Relaxed surfaces of Cu2Ga2Se3S (C2)

Miller indices refer to the conventional cell with roughly a = 12.2 Å, b = 5.5 Å, c = 5.5 Å, beta = 116.8°. A slab's termination, or an adsorbate's site, needn't be the most stable one. Unless it was free, the lattice is the bulk crystal's, which may come from another functional.

A (11-1) slab (6 Cu, 6 Ga, 3 S and 9 Se atoms), relaxed in r2SCAN+rVV10 with the first 8 atoms held:
24
Lattice="6.6871 0 0 -2.1754 6.3522 0 0 0 23.9396" pbc="T T F"
Se 5.039 2.356 10.975
Se 0.58 5.482 11.032
Ga 2.847 6.294 10.966
Cu 0.636 3.075 11.125
Cu 1.677 0.095 12.947
S 1.705 2.35 12.974
Ga 3.891 3.106 12.956
Se 3.96 5.525 12.973
Se 4.914 2.275 6.751
Se 0.515 5.54 7.061
Cu 4.782 0.162 7.719
Ga 0.075 3.275 7.669
Cu 4.137 3.18 8.827
Se 1.767 2.394 9.1
S 3.975 5.479 9.113
Ga -0.555 6.337 9.052
Se 5.06 2.269 14.897
Ga 0.619 3.169 14.864
Se 0.718 5.581 14.875
Cu 3.117 6.182 15.178
Ga 1.215 0.101 16.321
Cu 3.673 3.511 16.332
Se 1.63 2.388 16.897
S 3.943 5.516 17.157

A (101) slab (12 Cu, 12 Ga, 6 S and 18 Se atoms), relaxed in r2SCAN+rVV10:
48
Lattice="5.5187 0 0 0 15.4413 0 0 0 24.0878" pbc="T T F"
Se 3.97 0.022 6.767
Se 4 3.976 6.992
S 4.137 11.661 7.047
Se 4.048 7.79 7.144
Cu 4.988 1.935 7.642
Ga 5.033 13.665 7.689
Cu 5.179 5.809 7.843
Ga 5.068 9.79 7.838
Cu 2.866 11.678 8.937
Cu 3.118 0.119 8.993
Se 1.39 1.912 9.046
Ga 2.78 3.923 8.978
Se 1.408 13.628 9.135
S 1.387 5.804 9.194
Ga 2.701 7.645 9.154
Se 1.431 9.754 9.244
S 4.156 0.071 11.016
Ga 5.499 1.996 10.997
Cu 0.01 5.82 10.983
Se 4.149 11.657 11.009
Se 4.067 3.924 11.073
Se 4.137 7.801 11.103
Ga 5.516 13.655 11.116
Cu 0.062 9.725 11.243
Cu 2.822 0.08 12.845
Se 1.377 2.003 12.985
Se 1.308 5.88 13.014
Ga 2.757 11.59 12.972
Cu 2.77 3.984 13.105
Ga 2.74 7.808 13.091
S 1.397 9.733 13.071
Se 1.389 13.588 13.078
Se 4.19 0.05 14.843
Ga 5.46 2.159 14.934
S 4.146 4 14.894
Se 4.149 7.893 15.042
Se 4.167 11.617 14.953
Ga 0.02 5.882 15.11
Cu 0.359 9.685 15.094
Cu 0.107 13.568 15.151
Ga 2.309 0.014 16.25
Cu 2.42 3.995 16.245
Cu 2.228 7.87 16.445
Ga 2.274 11.581 16.398
Se 1.288 2.014 16.944
S 1.378 13.585 17.041
Se 1.241 5.828 17.095
Se 1.211 9.783 17.32

A (11-1) slab (6 Cu, 6 Ga, 3 S and 9 Se atoms), relaxed in r2SCAN+rVV10 with the first 8 atoms held:
24
Lattice="6.6871 0 0 -2.1754 6.3522 0 0 0 24.0047" pbc="T T F"
Cu 1.677 0.095 10.966
S 1.705 2.35 10.992
Ga 3.891 3.106 10.974
Se 3.96 5.525 10.991
Se 5.032 2.307 12.946
Ga 0.612 3.119 12.88
Se 0.629 5.533 12.889
Cu 2.913 6.253 13.039
Se 1.618 2.407 6.726
S 3.9 5.581 7.151
Ga 1.326 0.317 7.647
Cu 3.524 3.407 7.598
Cu 0.827 2.857 8.937
Se 5.082 2.347 9.023
Ga 2.782 6.291 9.002
Se 0.566 5.378 9.055
Se 1.784 2.333 14.829
S 3.974 5.422 14.873
Ga -0.562 6.265 14.877
Cu 4.141 3.089 15.086
Ga 4.775 0.274 16.223
Cu 0.195 3.289 16.249
Se 0.567 5.544 16.867
Se 5.008 2.347 17.191

A (110) slab (6 Cu, 6 Ga, 3 S and 9 Se atoms), relaxed in r2SCAN+rVV10 with the first 10 atoms held:
24
Lattice="5.5 0 0 -2.7168 6.1104 0 0 0 28.2136" pbc="T T F"
Se 2.783 1.776 11.296
Cu 1.522 6.095 11.994
Se 0.09 4.225 12.501
Cu 1.327 2.275 13.153
S 0.033 0.53 13.759
Ga -1.347 4.842 14.333
Se 2.76 2.973 14.96
Ga 4.196 1.131 15.548
Se 0.066 5.395 16.22
Cu 1.522 3.603 16.918
Se 2.457 0.557 7.242
Cu 4.126 1.894 7.907
Cu 1.015 5.172 8.519
S 0.114 3.087 8.878
Ga 1.488 1.216 9.31
Se 2.788 5.504 10.025
Ga -1.319 3.624 10.635
Se 0.081 1.718 17.433
Cu -1.262 5.975 18.164
S 2.921 4.17 18.592
Ga 4.159 2.293 19.316
Ga 1.116 4.583 19.858
Se 2.728 0.529 20.09
Se 0.095 2.917 21.092

A (20-1) slab (6 Cu, 6 Ga, 3 S and 9 Se atoms), relaxed in r2SCAN+rVV10 with the first 10 atoms held:
24
Lattice="5.5187 0 0 2.7594 6.1212 0 0 0 28.2147" pbc="T T F"
Se 6.808 4.915 11.348
Cu 5.511 2.982 11.969
S 1.321 1.25 12.538
Cu 2.751 5.64 13.107
Se 4.048 3.707 13.728
Ga 2.645 1.84 14.34
Se 4.079 0 14.987
Ga 5.404 4.281 15.634
Se 1.289 2.414 16.246
Cu 5.511 0.481 16.867
S 7.143 3.662 7.412
Cu 5.549 4.964 7.907
Cu 5.753 2.396 8.559
Se 1.191 0.148 8.827
Ga 2.552 4.324 9.356
Se 4.03 2.522 10.116
Ga 2.631 0.636 10.729
S 4.091 4.862 17.438
Cu 2.68 3.204 18.059
Se 3.954 1.192 18.555
Ga 5.397 5.36 19.302
Ga 5.802 1.58 19.943
Se 6.907 3.65 20.043
Se 4.031 5.988 21.131

A (001) slab (6 Cu, 6 Ga, 3 S and 9 Se atoms), relaxed in r2SCAN+rVV10 with the first 10 atoms held:
24
Lattice="5.5187 0 0 2.7594 6.0913 0 0 0 28.4452" pbc="T T F"
Cu 5.511 4.251 11.53
Se 1.289 0.005 11.993
Ga 2.645 1.88 12.664
S 6.839 3.68 13.261
Ga 2.645 5.479 13.858
Se 4.048 1.263 14.529
Cu 5.511 3.108 14.991
Se 4.079 4.906 15.722
Cu 2.751 0.613 16.453
Se 1.289 2.459 16.915
Se 4.019 3.668 7.054
S 1.278 1.27 8.218
Ga 5.005 5.356 8.283
Ga 2.669 2.962 8.866
Se 6.874 4.898 9.651
Cu 5.568 0.695 10.021
Se 4.07 2.449 10.795
Ga 2.659 4.312 17.589
S 4.123 0.062 18.151
Ga 5.5 1.812 18.868
Se 4.167 3.794 19.429
Cu 5.231 6.043 19.593
Cu 2.596 2.481 20.373
Se 0.936 1.103 20.933

A (30-1) slab (12 Cu, 12 Ga, 6 S and 18 Se atoms), relaxed in r2SCAN+rVV10:
48
Lattice="5.5187 0 0 0 15.5357 0 0 0 23.8588" pbc="T T F"
Se 4.097 3.906 6.715
Se 4.012 7.762 6.894
S 4.124 0.054 7.002
Se 4.067 11.684 7.028
Cu 3.12 1.951 7.561
Cu 3.073 13.753 7.596
Ga 3.057 5.7 7.669
Ga 2.979 9.719 7.719
Cu 5.197 4.026 8.837
Ga 5.272 0.113 8.889
Cu 5.376 7.582 8.906
Se 1.209 2.076 8.98
S 1.26 5.795 9.068
Se 1.11 9.68 9.118
Ga 5.363 11.804 9.07
Se 1.259 13.704 9.068
Se 3.951 7.781 10.868
Cu 2.683 9.849 10.93
Se 4.028 0.03 10.997
Ga 2.562 1.941 10.968
Se 4.023 3.912 10.958
Ga 2.538 5.811 11.008
S 4.023 11.67 10.956
Cu 2.738 13.531 10.966
Cu 5.497 0.113 12.893
S 1.264 1.975 12.902
Cu 5.442 3.796 12.929
Ga 5.298 7.833 12.851
Se 1.263 9.732 12.901
Ga 5.321 11.703 12.891
Se 1.269 13.615 12.861
Se 1.191 5.863 12.991
Se 3.869 3.965 14.741
Ga 2.604 1.841 14.789
S 4.02 7.85 14.791
Se 4.019 15.477 14.791
Se 3.969 11.569 14.878
Cu 2.616 6.062 14.953
Cu 2.437 9.619 15.022
Ga 2.512 13.532 14.969
Ga 0.22 3.926 16.14
Ga 0.298 7.945 16.19
Cu 0.361 11.694 16.298
Cu 0.313 15.427 16.263
Se 1.307 1.96 16.831
S 1.365 13.59 16.857
Se 1.253 5.883 16.965
Se 1.338 9.738 17.143
